Relaxed structures: amorphous SiO2/HfO2 with an oxide layer of 75% B and 25% V

Each slab has the added oxide between SiO2 below and HfO2 above. Learned potentials melted, quenched and relaxed it. DFT then relaxed only its middle, for up to 12 steps.

A slab (B6Hf24O110Si24V2), relaxed in r2SCAN:
166
Lattice="10.5 0 0 0 10.5 0 0 0 29" pbc="T T F"
O 4.412 6.795 5.252
O 7.144 5.593 5.353
O 6.762 8.245 5.391
O 9.366 8.758 5.4
O 7.743 0.365 5.586
O 1.712 7.989 5.582
O 9.973 4.476 5.835
O 1.966 5.513 5.788
Si 6.051 6.814 5.767
Si 2.872 6.86 5.973
Si 7.913 9.271 5.981
O 7.751 3.126 6.131
Si 8.308 4.665 6.157
Si 0.274 8.526 6.22
O 5.55 1.588 6.262
Si 7.18 1.645 6.461
Si 0.908 4.649 6.694
O 0.64 10.018 6.711
O 3.124 0.401 6.812
O 1.903 3.441 7.217
Si 4.538 0.977 7.38
O 5.881 6.712 7.379
O 10.245 7.582 7.42
O 8.402 5.485 7.554
O 3.268 7.054 7.55
O 7.734 9.245 7.629
Si 1.796 0.036 7.682
O 4.245 4.676 7.755
O 7.498 1.3 8.039
O 0.429 5.288 8.126
Si 4.544 6.226 8.137
Si 3.195 3.532 8.229
Si 9.655 6.299 8.205
O 5.365 10.351 8.23
O 4.045 2.17 8.338
O 1.057 1.199 8.577
Si 6.973 10.341 8.588
O 2.264 9.379 8.728
O 9.504 2.976 9.291
O 9.352 6.972 9.605
Si 0.016 1.736 9.662
O 2.7 3.885 9.715
O 4.847 6.377 9.707
O 7.225 9.914 10.097
O 9.503 0.61 10.165
O 6.963 2.688 10.347
Si 8.443 3.394 10.441
Si 2.038 9.172 10.386
O 8.098 4.952 10.49
O 1.068 7.898 10.737
O 0.876 2.387 10.884
Si 10.004 7.444 11.005
Si 8.539 10.162 11.011
O 1.478 0.021 11.137
Si 1.8 3.812 11.057
Si 5.252 5.766 11.142
O 5.287 4.147 11.179
O 3.474 8.978 11.186
B 6.255 3.23 11.407
B 7.979 5.956 11.429
O 9.347 8.873 11.415
O 1.026 5.064 11.479
O 6.681 6.37 11.692
O 8.958 2.965 11.943
O 9.096 6.499 12.011
O 4.013 6.206 12.081
O 2.684 2.874 12.205
O 7.94 0.318 12.362
V 1.844 1.351 12.379
O 6.688 2.942 12.694
Si 3.94 9.499 12.655
O 5.487 9.919 12.723
B 8.032 2.683 12.898
O 3.086 0.31 13.103
Si 6.914 10.144 13.419
Si 3.427 6.631 13.48
O 0.741 1.605 13.616
O 3.736 8.279 13.75
O 1.848 6.543 13.756
O 7.58 8.744 13.867
O 8.504 2.257 14.122
O 6.883 0.607 14.723
O 4.202 6.01 14.733
O 7.592 6.255 14.87
B 8.043 1.281 15.002
B 1.257 6.748 14.975
O 10.438 6.705 15.092
Si 7.42 7.82 15.156
Hf 0.004 2.182 15.552
O 9.52 3.879 15.811
O 5.971 8.153 15.873
O 8.925 1.007 15.985
Hf 9.09 5.705 16.092
O 2.034 7.056 16.114
Hf 4.154 7.396 16.095
O 1.5 0.952 16.231
O 1.451 3.778 16.525
O 8.321 8.045 16.53
O 5.045 6.391 17.602
O 3.349 8.646 17.551
O 7.872 5.739 17.825
O 0.038 5.872 17.813
O 0.033 2.225 17.908
Hf 6.863 7.508 17.918
O 0.572 9.237 18.035
Hf 1.471 0.657 18.098
O 6.038 1.504 18.104
V 1.476 3.924 18.147
Hf 1.576 7.399 18.189
O 6.165 9.488 18.266
O 2.518 5.336 18.479
O 2.645 2.679 18.571
B 6.572 0.328 18.755
O 3.23 0.349 19.14
O 8.043 0.386 19.124
Hf 4.551 2.064 19.295
Hf 4.317 9.135 19.321
Hf 9.207 2.203 19.434
Hf 9.246 5.646 19.362
Hf 4.282 5.822 19.419
O 8.281 7.68 19.389
Hf 9.555 9.219 19.419
O 8.276 3.864 19.584
O 3.013 7.495 19.688
O 0.335 3.998 19.756
O 5.095 3.973 19.767
O 5.605 7.389 19.846
O 0.16 0.506 19.871
O 0.268 7.466 19.866
O 5.641 0.369 20.005
O 4.365 2.199 21.524
O 9.619 2.197 21.5
O 4.364 5.698 21.523
O 9.617 5.696 21.5
O 4.364 9.197 21.524
O 9.617 9.197 21.5
O 1.647 2.191 21.709
O 6.892 2.2 21.707
O 1.646 5.693 21.706
O 6.891 5.697 21.708
O 1.647 9.193 21.709
O 6.889 9.198 21.71
Hf 0.532 0.442 21.988
Hf 5.777 0.449 22.005
Hf 0.532 3.942 21.985
Hf 5.777 3.948 22.006
Hf 0.531 7.443 21.985
Hf 5.777 7.447 22.005
Hf 3.112 2.191 23.107
Hf 8.369 2.197 23.087
Hf 3.111 5.692 23.105
Hf 8.369 5.696 23.087
Hf 3.112 9.192 23.107
Hf 8.368 9.196 23.087
O 1.964 0.442 23.528
O 4.407 0.446 23.479
O 7.221 0.45 23.522
O 9.659 0.447 23.455
O 1.964 3.942 23.523
O 4.407 3.946 23.481
O 7.222 3.949 23.523
O 9.662 3.944 23.456
O 1.964 7.441 23.523
O 4.407 7.443 23.48
O 7.222 7.447 23.522
O 9.661 7.447 23.454

A slab (B6Hf24O110Si24V2), relaxed in r2SCAN:
166
Lattice="10.5 0 0 0 10.5 0 0 0 29" pbc="T T F"
O 4.008 6.889 5.266
O 0.987 2.714 5.404
O 1.86 5.415 5.392
O 1.375 8.033 5.45
O 0.278 0.039 5.596
O 5.607 4.732 5.636
O 6.736 7.254 5.651
O 9.162 8.438 5.804
Si 2.464 6.873 5.863
O 5.872 1.86 5.987
Si 0.933 4.253 6.026
Si 5.41 6.345 5.96
O 9.908 4.815 6.131
Si 0.179 8.973 6.103
O 6.916 9.828 6.25
Si 1.073 1.298 6.256
Si 7.649 8.38 6.442
O 2.594 0.757 6.477
Si 6.163 3.413 6.453
O 7.766 3.491 6.472
Si 6.219 0.589 6.984
Si 8.824 4.387 7.272
O 2.664 7.051 7.483
O 1.383 4.031 7.555
O 5.21 6.527 7.559
O 4.829 0.07 7.68
O 0.377 8.959 7.701
O 0.527 1.597 7.785
Si 3.307 0.58 7.932
O 5.564 3.476 7.954
O 8.032 5.595 7.951
O 7.292 1.156 8.096
O 7.77 8.082 8.052
Si 3.836 6.4 8.41
Si 0.557 3.048 8.534
O 9.531 3.603 8.512
O 3.46 4.846 8.532
O 3.392 2.081 8.554
Si 4.21 3.451 8.818
O 2.446 10.055 8.894
Si 8.087 6.845 8.974
B 8.106 0.624 9.174
Si 10.222 8.874 9.194
O 9.117 10.135 9.154
O 9.476 7.437 9.585
O 3.551 7.443 9.655
O 6.924 6.536 10.037
Si 2.658 8.835 10.004
O 0.931 3.032 10.081
O 1.021 8.709 10.234
O 7.907 1.217 10.39
O 4.533 3.44 10.403
O 0.21 5.507 11.189
O 3.567 9.296 11.291
Si 0.45 3.866 11.371
O 5.945 10.436 11.428
Si 6.59 6.466 11.614
Si 7.062 1.082 11.768
Si 5.193 3.616 11.858
O 6.373 2.535 12.047
O 5.745 5.145 11.991
O 5.794 7.813 12.011
O 9.443 3.759 12.093
Si 5.019 9.266 12.067
Si 9.46 5.418 12.28
O 8.087 6.241 12.269
O 1.588 3.51 12.409
O 8.004 0.623 12.999
O 4.089 3.416 13.043
Si 2.588 3.169 13.618
O 4.813 9.599 13.626
O 10.126 5.786 13.737
O 2.26 1.71 14.186
B 8.183 0.302 14.329
O 5.645 1.209 14.441
B 4.872 0.038 14.622
O 2.121 4.364 14.719
O 8.148 9.543 14.823
V 0.513 5.008 15.007
B 5.382 2.36 15.133
O 8.5 1.344 15.221
O 6.299 3.329 15.507
O 10.02 3.747 15.606
O 2.83 7.468 15.592
O 4.123 2.562 15.69
O 4.936 5.721 15.777
O 7.407 6.945 15.769
O 4.205 10.364 15.763
Hf 2.496 0.941 16.025
O 1.666 9.585 16.063
Hf 6.965 5.122 16.243
O 0.524 6.075 16.25
B 2.079 8.367 16.386
B 8.375 1.214 16.561
Hf 8.044 8.6 16.616
O 0.781 1.775 16.744
V 3.818 6.511 16.714
Si 10.272 2.934 17.08
O 7.873 0.162 17.252
O 8.791 2.263 17.428
Hf 4.713 3.17 17.552
O 8.45 5.176 17.639
O 4.68 7.668 17.602
O 1.9 7.806 17.65
O 9.67 8.047 17.704
O 3.253 5.125 17.804
O 3.149 1.716 17.897
O 5.884 1.731 17.927
O 6.023 4.762 17.971
O 0.213 4.059 18.143
Hf 10.307 6.026 18.269
O 7.179 8.421 18.467
Hf 7.274 1.176 19.231
Hf 5.378 8.337 19.421
Hf 7.428 5.063 19.457
Hf 2.209 8.354 19.517
O 4.316 3.297 19.601
O 3.461 9.871 19.572
O 8.933 6.472 19.737
Hf 9.205 8.643 19.656
Hf 3.213 1.586 19.839
Hf 3.067 4.933 19.87
O 1.109 6.4 19.874
O 3.619 6.892 19.909
O 0.65 9.524 19.919
O 8.648 10.426 19.862
O 7.189 3.106 19.997
O 6.03 10.216 20.033
O 1.888 3.093 20.132
O 6.205 6.551 20.071
O 4.72 1.333 21.644
O 9.97 1.337 21.632
O 4.72 4.832 21.644
O 9.974 4.838 21.629
O 4.716 8.34 21.644
O 9.97 8.347 21.63
O 2.002 1.338 21.835
O 7.248 1.335 21.838
O 2.002 4.835 21.831
O 7.248 4.838 21.83
O 1.999 8.339 21.837
O 7.246 8.338 21.831
Hf 0.887 3.085 22.114
Hf 6.135 3.086 22.124
Hf 0.889 6.587 22.113
Hf 6.133 6.587 22.124
Hf 0.885 10.089 22.117
Hf 6.131 10.086 22.127
Hf 3.471 1.334 23.23
Hf 8.725 1.335 23.22
Hf 3.471 4.832 23.228
Hf 8.724 4.838 23.214
Hf 3.47 8.336 23.23
Hf 8.723 8.338 23.216
O 4.768 3.082 23.6
O 7.579 3.09 23.645
O 10.018 3.088 23.585
O 2.326 6.584 23.645
O 4.769 6.585 23.6
O 7.58 6.588 23.644
O 10.021 6.59 23.582
O 4.767 10.085 23.605
O 7.578 10.084 23.649
O 10.019 10.089 23.593
O 2.324 3.087 23.651
O 2.324 10.087 23.651

A slab (B6Hf24O110Si24V2), relaxed in r2SCAN:
166
Lattice="10.5 0 0 0 10.5 0 0 0 29" pbc="T T F"
O 7.545 0.778 5.204
O 10.329 0.141 5.32
O 1.851 8.677 5.432
O 4.796 1.503 5.548
O 2.401 5.958 5.65
O 2.276 0.732 5.698
O 6.737 3.185 5.716
Si 8.825 0.057 5.933
O 4.416 7.71 5.933
O 8.548 8.969 5.928
Si 6.364 1.635 5.961
Si 1.202 10.078 6.025
O 6.147 5.694 6.128
Si 2.773 7.508 6.085
O 2.776 3.269 6.208
Si 3.366 1.736 6.315
Si 2.027 4.667 6.618
O 0.393 4.509 6.664
Si 6.69 4.343 6.829
O 9.346 6.672 6.869
Si 5.548 6.995 6.889
Si 8.456 7.984 7.193
O 8.212 4.478 7.371
O 6.854 7.806 7.402
O 8.913 0.657 7.465
O 6.475 1.238 7.543
Si 9.656 5.201 7.48
O 0.888 9.844 7.616
O 2.497 7.604 7.685
O 3.584 1.217 7.83
O 5.593 3.934 7.971
O 2.55 5.073 8.106
O 4.798 6.534 8.25
Si 7.773 1.135 8.527
O 9.142 8.653 8.498
Si 3.217 6.475 8.596
Si 4.742 0.941 8.885
Si 0.05 9.358 8.918
O 10.115 5.268 9.027
O 8.211 2.561 9.151
Si 5.321 3.742 9.568
O 5.322 2.114 9.734
O 4.401 10.142 9.685
O 7.247 0.266 9.767
O 0.9 8.238 9.764
O 10.32 0.066 9.956
O 3.877 4.053 10.148
O 3.141 6.554 10.179
O 6.612 4.324 10.324
O 1.203 3.857 10.482
Si 10.45 4.877 10.54
Si 7.895 3.339 10.584
O 9.153 4.136 11.132
Si 2.646 3.755 11.21
O 0.167 6.238 11.349
Si 0.829 7.713 11.329
O 4.981 8.41 11.414
Si 4.543 9.938 11.357
Si 7.266 0.656 11.477
O 7.473 2.24 11.648
Si 10.172 10.33 11.592
Si 3.234 6.415 11.833
O 5.749 0.351 11.866
O 2.842 2.32 11.857
O 8.615 10.424 11.865
O 3.149 10.325 12.049
O 10.466 8.825 12.073
O 2.197 7.601 12.179
O 0.692 0.855 12.277
O 2.697 4.956 12.257
O 4.62 6.526 12.637
Si 2.256 1.048 12.692
B 5.041 7.838 12.698
O 5.272 8.566 13.769
O 7.403 0.388 13.899
O 2.347 1.267 14.25
O 8.362 8.264 14.651
O 0.703 7.275 15.068
V 7.723 9.924 15.143
B 2.428 0.75 15.549
V 9.517 7.313 15.611
O 2.999 7.463 15.575
Hf 4.627 8.591 15.704
O 3.247 10.167 15.782
O 9.053 0.048 15.985
B 1.759 7.149 15.981
O 2.948 4.618 16.133
O 9.138 5.722 16.086
O 6.24 9.935 16.149
O 5.344 4.789 16.183
O 5.853 7.119 16.254
B 4.151 4.194 16.54
O 1.796 1.225 16.631
B 5.282 6.033 16.777
O 9.654 8.106 17.02
O 1.488 6.754 17.298
O 8.207 3.388 17.741
O 4.087 3.543 17.78
O 4.33 8.916 17.836
O 4.467 6.167 17.939
O 4.461 0.975 17.968
O 0.763 4.04 18.005
Hf 9.371 4.894 17.956
Hf 9.388 10.096 17.995
Hf 2.724 10.398 17.98
O 7.777 0.832 18.088
Hf 2.539 5.092 18.123
O 7.666 8.86 18.125
O 0.903 9.478 18.059
Hf 6.085 10.329 18.341
O 7.518 5.729 18.574
O 9.907 1.286 19.18
O 9.794 6.551 19.249
Hf 0.904 7.865 19.332
O 2.442 1.374 19.4
Hf 4.291 2.408 19.409
Hf 7.96 2.374 19.375
B 6.495 5.367 19.421
Hf 0.83 2.64 19.497
Hf 7.959 7.568 19.538
Hf 4.292 7.661 19.479
O 2.515 6.58 19.608
O 6.087 1.473 19.748
O 6.192 4.087 19.81
O 9.547 3.807 19.945
O 2.633 3.881 19.896
O 9.575 9.015 19.883
O 2.689 9.109 19.856
O 6.018 6.512 20.029
O 5.936 9.089 19.952
O 0.835 2.711 21.571
O 4.336 2.711 21.568
O 7.838 2.713 21.566
O 0.828 7.962 21.563
O 4.337 7.961 21.563
O 7.847 7.963 21.563
O 0.834 5.237 21.759
O 4.335 5.236 21.76
O 7.836 5.239 21.755
O 0.835 10.489 21.758
O 4.336 10.486 21.759
O 7.838 10.489 21.755
Hf 2.583 9.375 22.047
Hf 6.089 9.374 22.045
Hf 9.586 9.37 22.049
Hf 2.583 4.121 22.053
Hf 6.086 4.122 22.05
Hf 9.584 4.12 22.051
Hf 7.838 1.456 23.149
Hf 0.833 6.709 23.148
Hf 4.336 6.708 23.147
Hf 7.838 6.708 23.146
Hf 0.835 1.455 23.153
Hf 4.337 1.458 23.15
O 9.582 2.748 23.525
O 2.586 2.751 23.526
O 6.088 2.75 23.521
O 2.582 8.001 23.515
O 6.088 8.001 23.515
O 9.586 8 23.526
O 2.585 0.309 23.574
O 6.087 0.309 23.573
O 9.586 0.305 23.576
O 2.584 5.562 23.575
O 6.086 5.561 23.574
O 9.583 5.557 23.576

A slab (B6Hf24O110Si24V2), relaxed in r2SCAN:
166
Lattice="10.5 0 0 0 10.5 0 0 0 29" pbc="T T F"
O 3.939 5.173 5.275
O 6.318 6.711 5.252
O 8.316 8.392 5.431
O 1.421 1.264 5.506
O 9.181 1.003 5.572
O 1.202 4.577 5.571
O 3.978 0.631 5.707
O 5.67 9.144 5.739
O 0.269 9.429 5.707
O 8.992 4.563 5.769
O 10.44 6.802 5.778
O 6.534 1.057 5.931
Si 5.37 5.598 5.944
Si 6.825 8.054 6.014
Si 0.126 0.5 6.09
O 6.305 4.277 6.101
Si 9.786 8.22 6.137
Si 2.709 4.539 6.163
Si 10.389 5.257 6.252
Si 5.329 0.082 6.381
Si 2.78 1.459 6.375
O 3.137 3.019 6.46
Si 7.97 1.132 6.654
Si 7.769 4.099 6.759
O 8.038 2.604 7.289
O 4.993 6.322 7.345
O 2.613 5.385 7.547
O 7.034 8.044 7.643
O 0.086 0.824 7.702
O 9.595 8.329 7.753
O 8.042 10.459 7.766
O 2.591 0.856 7.876
O 10.423 5.112 7.886
O 5.168 0.045 8.005
O 7.86 4.992 8.108
Si 8.206 8.943 8.331
Si 3.793 6.082 8.388
Si 1.27 0.757 8.803
Si 9.235 4.966 8.978
O 3.465 7.429 9.22
O 4.114 4.766 9.355
Si 5.126 0.522 9.567
O 1.317 9.899 9.631
O 1.086 2.026 9.746
O 4.487 2.047 9.845
O 9.353 3.643 9.895
O 8.339 8.922 9.938
O 9.221 6.2 10.024
O 6.625 0.702 10.171
O 4.465 9.699 10.325
Si 4.12 3.562 10.455
Si 3.795 8.217 10.631
O 6.872 6.026 11.197
Si 1.386 9.773 11.248
Si 1.509 2.233 11.29
O 2.719 3.291 11.262
Si 9.293 3.373 11.497
Si 8.445 6.146 11.454
O 4.583 7.1 11.511
O 2.456 8.589 11.503
Si 8.849 9.01 11.485
O 5.031 4.276 11.596
Si 7.186 0.975 11.671
O 8.216 2.21 11.74
O 10.392 9.437 11.72
O 1.851 0.73 11.86
Si 5.478 5.803 11.986
O 0.24 2.884 12.05
O 8.943 4.794 12.232
O 8.725 7.553 12.197
O 7.921 10.127 12.195
O 5.921 1.382 12.563
B 4.947 1.191 13.465
O 5.617 5.793 13.592
O 4.062 2.206 13.724
O 4.819 10.476 14.091
O 1.145 2.255 14.99
O 6.992 3.369 14.952
B 4.117 10.187 15.225
Hf 3.046 2.679 15.275
Hf 6.144 5.004 15.33
B 0.422 3.334 15.415
O 10.482 6.468 15.35
O 1.314 4.467 15.479
O 7.672 6.385 15.603
O 3.858 8.926 15.576
B 1.173 5.843 15.691
O 0.682 9.594 15.847
O 9.672 3.365 15.862
O 4.192 4.371 15.866
O 3.66 0.843 15.987
O 2.183 6.532 16.22
V 9.098 6.775 16.383
Hf 7.922 2.802 16.648
O 7.311 0.93 16.73
Hf 3.429 7.749 17.133
B 3.866 4.21 17.236
O 8.972 8.282 17.164
V 1.026 10.26 17.23
O 0.132 1.252 17.437
O 6.615 4.37 17.352
O 3.345 2.928 17.453
O 9.371 5.627 17.628
O 5.416 10.084 17.592
O 5.325 7.375 17.711
O 2.752 9.759 17.706
B 6.591 0.429 17.805
O 3.978 5.204 18.103
Hf 3.895 0.986 18.163
O 5.858 1.66 18.512
O 0.49 9.215 18.553
O 8.546 2.449 18.69
O 7.36 10.189 18.899
Hf 5.708 5.617 19.14
O 2.737 7.785 19.066
Hf 9.002 8.928 19.128
Hf 5.822 8.748 19.201
O 2.013 1.012 19.254
Hf 0.056 1.911 19.349
O 7.477 7.523 19.345
Hf 9.25 5.525 19.597
O 7.504 4.676 19.74
Hf 6.868 2.735 19.828
Hf 2.256 9.411 19.892
O 4.27 10.293 19.917
O 5.157 3.805 20.038
O 10.251 3.858 20.036
O 9.79 0.272 20.105
O 9.941 7.342 20.085
O 4.948 7.187 20.169
O 0.883 2.043 21.694
O 6.134 2.044 21.696
O 6.134 5.549 21.696
O 0.884 5.552 21.692
O 6.134 9.05 21.696
O 0.885 9.05 21.693
O 3.606 2.053 21.89
O 8.856 2.054 21.89
O 3.607 5.552 21.89
O 8.855 5.553 21.888
O 3.606 9.052 21.889
O 8.858 9.051 21.889
Hf 4.722 0.302 22.179
Hf 9.972 0.303 22.177
Hf 4.721 3.803 22.182
Hf 9.97 3.804 22.179
Hf 4.721 7.304 22.179
Hf 9.972 7.303 22.177
Hf 2.136 2.05 23.278
Hf 7.386 2.05 23.28
Hf 2.135 5.551 23.278
Hf 7.386 5.552 23.28
Hf 2.136 9.051 23.278
Hf 7.388 9.051 23.279
O 0.843 3.804 23.648
O 0.842 0.302 23.65
O 3.283 0.302 23.703
O 6.094 0.303 23.652
O 8.534 0.301 23.702
O 3.284 3.801 23.706
O 6.093 3.801 23.654
O 8.534 3.803 23.706
O 0.842 7.304 23.65
O 3.284 7.301 23.704
O 6.093 7.306 23.652
O 8.535 7.3 23.704

A slab (B6Hf24O110Si24V2), relaxed in r2SCAN:
166
Lattice="10.5 0 0 0 10.5 0 0 0 29" pbc="T T F"
O 1.486 5.811 5.174
O 2.027 2.975 5.43
O 1.448 0.438 5.467
O 0.643 8.482 5.53
O 9.312 0.175 5.848
O 3.98 1.221 5.845
O 10.128 4.132 5.926
Si 1.259 4.335 5.887
O 6.756 0.891 6.011
Si 1.515 7.2 6.083
O 5.111 9.277 6.091
Si 0.287 9.986 6.09
Si 2.407 1.551 6.163
O 3.102 7.544 6.296
Si 5.26 0.381 6.416
Si 8.188 0.898 6.822
Si 4.492 8.036 6.974
O 8.543 2.497 7.149
O 7.865 5.227 7.103
Si 9.067 4.085 7.182
O 5.612 6.841 7.17
O 1.867 4.511 7.39
O 0.76 6.857 7.489
O 0.387 9.993 7.713
O 2.063 1.444 7.794
O 5.217 0.581 8.016
Si 6.961 6.324 7.969
O 8.077 10.421 8.168
Si 0.943 5.465 8.31
O 10.018 4.666 8.433
O 7.754 7.709 8.402
O 4.125 8.691 8.431
Si 0.948 0.635 8.714
Si 7.781 9.144 9.133
Si 4.861 9.972 9.124
O 6.509 5.521 9.341
O 0.044 1.761 9.485
O 6.295 9.412 9.74
O 1.34 5.785 9.821
O 1.73 10.328 9.855
O 9.029 8.883 10.15
O 4.174 0.319 10.307
Si 5.897 5.008 10.749
O 4.253 5.217 10.748
Si 2.711 0.528 10.946
Si 0.477 2.325 10.989
O 2.096 2.034 11.12
O 6.444 3.5 11.148
O 0.09 3.896 11.22
Si 0.582 5.465 11.236
Si 9.854 8.3 11.423
O 0.947 8.48 11.428
O 9.882 6.598 11.524
O 3.36 7.595 11.829
O 6.378 5.929 12.023
Si 3.412 5.965 11.954
O 7.652 1.181 12.072
O 10.232 1.374 12.063
O 1.875 5.508 12.238
O 2.711 10.162 12.308
Si 6.711 2.473 12.41
Si 2.229 8.627 12.388
O 9.303 9.399 12.538
Si 9.02 0.509 12.708
O 5.231 1.963 12.853
B 5.673 5.899 13.199
O 4.329 5.641 13.27
O 7.378 3.274 13.666
B 4.405 2.328 13.849
O 3.018 2.257 13.889
O 1.815 8.306 13.911
O 7.14 8.867 13.942
O 8.988 0.789 14.311
O 6.289 6.184 14.363
B 7.659 3.502 14.982
O 4.689 2.89 15.103
B 3.253 2.819 15.166
B 7.265 5.952 15.249
O 7.918 4.793 15.401
O 4.969 8.377 15.42
V 6.734 8.639 15.438
Si 1.569 8.478 15.479
O 0.076 7.945 15.871
V 9.139 1.138 16.031
O 7.779 2.57 15.987
O 2.418 3.161 16.113
O 7.497 7.015 16.124
O 10.467 1.969 16.192
O 2.628 7.406 16.228
O 1.919 9.884 16.157
O 7.177 10.053 16.28
O 9.696 10.002 16.615
Si 4.091 8.036 16.707
B 9.822 8.662 16.761
O 4.069 9.32 17.717
O 4.426 6.975 17.857
O 9.249 8.067 17.877
O 8.629 1.389 18.002
O 0.965 4.947 17.96
O 6.252 4.887 17.983
O 3.169 1.449 18.122
O 6.08 1.437 18.074
Hf 2.229 3.268 18.09
O 3.487 4.757 18.125
O 8.71 4.824 18.118
Hf 2.252 10.171 18.165
Hf 7.304 3.164 18.282
O 6.574 8.38 18.253
Hf 2.237 6.432 18.389
Hf 7.456 6.531 18.378
O 1.454 8.291 18.414
Hf 7.214 10.276 18.408
O 0.59 2.884 19.328
O 0.599 10.364 19.366
Hf 10.081 4.796 19.514
Hf 4.654 1.423 19.582
Hf 9.837 1.361 19.643
Hf 4.865 4.912 19.581
Hf 4.897 8.329 19.574
Hf 10.277 8.282 19.645
O 5.901 3.155 19.805
O 0.73 6.488 19.892
O 6.045 6.58 19.922
O 5.845 10.175 19.878
O 3.35 3.117 20.037
O 8.576 3.09 20.013
O 8.73 6.686 19.988
O 3.33 10.05 20.016
O 8.611 10.072 19.973
O 3.412 6.646 20.064
O 4.523 1.354 21.693
O 9.77 1.364 21.681
O 4.527 4.857 21.69
O 9.772 4.861 21.684
O 4.527 8.349 21.696
O 9.774 8.358 21.685
O 1.996 1.349 21.877
O 7.242 1.364 21.885
O 1.997 4.849 21.879
O 7.245 4.866 21.89
O 2.001 8.348 21.884
O 7.245 8.361 21.888
Hf 3.113 3.101 22.17
Hf 8.358 3.114 22.169
Hf 3.115 6.597 22.174
Hf 8.36 6.613 22.174
Hf 3.113 10.1 22.175
Hf 8.358 10.113 22.168
Hf 0.523 1.352 23.265
Hf 5.774 1.359 23.278
Hf 0.524 4.849 23.268
Hf 5.774 4.859 23.28
Hf 0.525 8.35 23.269
Hf 5.776 8.357 23.283
O 4.48 3.109 23.647
O 9.73 3.109 23.641
O 9.728 6.607 23.647
O 9.727 10.113 23.639
O 1.672 3.098 23.692
O 6.923 3.11 23.7
O 1.669 6.597 23.692
O 4.477 6.601 23.655
O 6.922 6.613 23.706
O 1.668 10.099 23.692
O 4.477 10.106 23.654
O 6.92 10.11 23.697

A slab (B6Hf24O110Si24V2), relaxed in r2SCAN:
166
Lattice="10.5 0 0 0 10.5 0 0 0 29" pbc="T T F"
O 3.78 10.468 5.192
O 1.109 0.936 5.271
O 9.047 0.356 5.482
O 6.567 9.819 5.451
O 8.426 7.992 5.609
Si 2.573 0.771 5.952
Si 8.095 9.594 5.983
Si 10.237 1.318 6.106
O 10.096 2.97 6.116
O 6.473 6.124 6.108
Si 5.128 10.182 6.117
O 3.135 2.263 6.29
O 8.878 5.301 6.355
Si 7.968 6.648 6.465
O 5.051 3.951 6.636
O 5.435 1.147 6.798
O 4.681 8.892 7.002
Si 4.541 2.48 7.087
Si 9.962 4.317 7.079
Si 5.628 5.337 7.259
O 0.673 5.413 7.358
O 2.347 10.496 7.388
O 8.275 9.634 7.596
O 10.433 0.871 7.661
O 2.32 7.533 7.777
O 4.578 6.407 7.866
O 7.896 7.128 8.034
Si 3.906 7.888 8.015
O 10.276 7.886 8.24
Si 0.96 6.769 8.252
Si 1.273 0.52 8.492
O 9.624 3.639 8.525
O 6.603 4.826 8.457
Si 8.754 8.41 8.548
O 4.354 2.448 8.693
O 1.76 1.967 9.007
O 2.804 4.42 9.374
O 4.077 8.688 9.417
Si 3.023 2.822 9.503
O 1.005 9.961 9.662
O 1.135 6.306 9.827
O 8.44 8.828 10.034
Si 9.225 3.306 10.057
Si 6.773 4.987 10.098
O 8.332 1.947 10.174
O 8.287 4.556 10.495
Si 2.414 5.543 10.477
O 5.688 3.995 10.797
O 6.52 6.409 10.847
O 3.546 6.639 10.777
Si 3.813 8.222 10.94
O 5.833 1.328 11.097
O 3.159 2.439 11.053
O 10.478 3.043 11.098
Si 1.101 9.72 11.268
Si 7.455 1.385 11.424
O 2.516 8.988 11.572
Si 8.715 9.078 11.595
O 10.312 8.88 11.823
Si 5.663 2.795 11.888
O 2.354 4.792 11.907
O 5.139 8.382 11.851
O 8.189 0.064 11.951
O 0.966 0.659 11.951
Si 6.36 7.347 12.168
Si 0.428 2.111 12.376
Si 2.947 3.364 12.387
O 7.767 8.083 12.415
O 7.168 2.583 12.549
O 4.48 3.151 12.945
O 1.702 2.726 13.207
O 9.67 1.974 13.356
O 5.997 6.665 13.569
O 2.202 6.801 14.328
O 3.25 4.658 14.466
B 9.221 1.652 14.578
B 3.269 6.027 14.629
B 5.603 6.976 14.848
O 2.698 9.086 15.001
O 9.268 0.346 15.076
B 1.925 7.954 15.057
O 3.448 1.762 15.204
O 4.353 6.576 15.23
O 8.644 2.617 15.361
V 3.062 3.399 15.707
O 6.308 7.644 15.817
O 0.874 7.889 15.93
O 6.631 3.824 15.962
B 10.082 0.032 16.113
O 0.878 0.537 16.132
Hf 2.937 0.131 16.192
B 7.738 3.109 16.218
O 1.476 3.704 16.242
O 4.059 3.795 16.958
O 9.72 9.973 17.345
O 7.926 2.913 17.6
O 4.461 10.023 17.558
O 10.13 5.921 17.739
O 2.619 1.65 17.759
O 7.428 5.947 17.802
O 4.963 5.968 17.812
Hf 6.182 7.563 17.809
Hf 6.106 4.256 17.896
O 2.182 6.016 17.863
Hf 0.861 7.585 17.869
O 1.946 9.445 17.864
O 6.922 9.611 17.942
O 5.495 2.05 18.033
O 10.464 2.516 18.079
Hf 0.833 4.359 18.062
Hf 0.76 0.73 18.299
V 5.777 0.481 18.529
O 9.81 7.946 19.181
Hf 8.532 9.536 19.242
Hf 3.591 5.966 19.281
Hf 8.732 6.04 19.299
O 4.612 7.858 19.269
Hf 3.568 2.448 19.354
Hf 8.834 2.628 19.369
Hf 3.316 9.371 19.362
O 4.64 4.136 19.496
O 9.714 0.664 19.65
O 2.124 4.034 19.646
O 7.182 0.77 19.719
O 7.317 4.182 19.74
O 9.885 4.338 19.657
O 7.345 7.718 19.706
O 4.617 0.546 19.84
O 2.073 7.702 19.771
O 2.037 0.653 19.894
O 3.191 2.443 21.436
O 8.438 2.443 21.43
O 3.191 5.945 21.436
O 8.441 5.939 21.428
O 3.194 9.44 21.434
O 8.44 9.44 21.43
O 0.666 2.446 21.632
O 5.911 2.444 21.624
O 0.664 5.947 21.63
O 5.914 5.947 21.623
O 0.663 9.448 21.632
O 5.915 9.444 21.624
Hf 1.78 0.696 21.923
Hf 7.029 0.696 21.912
Hf 1.78 4.198 21.921
Hf 7.028 4.195 21.91
Hf 1.778 7.698 21.922
Hf 7.03 7.695 21.911
Hf 4.445 2.443 23.018
Hf 9.692 2.445 23.016
Hf 4.447 5.945 23.017
Hf 9.692 5.943 23.017
Hf 4.448 9.442 23.018
Hf 9.69 9.444 23.018
O 0.339 0.696 23.447
O 3.153 0.694 23.393
O 5.595 0.694 23.439
O 8.399 0.695 23.385
O 0.34 4.195 23.444
O 3.152 4.197 23.393
O 5.593 4.195 23.436
O 8.399 4.196 23.384
O 0.338 7.695 23.445
O 3.152 7.7 23.392
O 5.595 7.693 23.441
O 8.398 7.695 23.385
